Relaxed crystal structures

W7TeO24 (P1), relaxed in r2SCAN:
{"group": "P1", "cell": {"a": 5.216, "b": 5.351, "c": 14.864, "alpha": 88.15, "beta": 90, "gamma": 89.98}, "sites": [["W", "1a", 0, 0, 0], ["W", "1a", 0.0016, 0.0475, 0.2502], ["W", "1a", 0.4906, 0.5007, 0.0146], ["Te", "1a", 0.4983, 0.5471, 0.2635], ["W", "1a", -0.0031, -0.0023, 0.4998], ["W", "1a", -0.0029, 0.0002, 0.7496], ["W", "1a", 0.4891, 0.4972, 0.5135], ["W", "1a", 0.506, 0.5001, 0.7644], ["O", "1a", 0.0746, 0.0458, 0.1324], ["O", "1a", 0.2047, 0.3233, 0.491], ["O", "1a", 0.2141, 0.7652, 0.2809], ["O", "1a", 0.2782, 0.2625, 0.28], ["O", "1a", 0.2878, 0.8231, 0.4898], ["O", "1a", 0.4171, 0.5471, 0.1364], ["O", "1a", 0.5839, 0.5402, 0.3864], ["O", "1a", 0.7082, 0.2468, 0.0295], ["O", "1a", 0.7163, 0.8274, 0.2384], ["O", "1a", 0.7787, 0.3267, 0.2386], ["O", "1a", 0.7886, 0.7465, 0.0284], ["O", "1a", 0.9169, 0.0382, 0.3832], ["O", "1a", 0.0769, 0.0401, 0.6332], ["O", "1a", 0.2052, 0.3274, 0.9922], ["O", "1a", 0.2093, 0.7468, 0.7783], ["O", "1a", 0.2869, 0.2462, 0.7792], ["O", "1a", 0.2912, 0.827, 0.9896], ["O", "1a", 0.4262, 0.5367, 0.6355], ["O", "1a", 0.5695, 0.5386, 0.8866], ["O", "1a", 0.7091, 0.2436, 0.5299], ["O", "1a", 0.7064, 0.8249, 0.7398], ["O", "1a", 0.7912, 0.3255, 0.7421], ["O", "1a", 0.7864, 0.745, 0.5289], ["O", "1a", 0.9204, 0.0411, 0.8832]]}
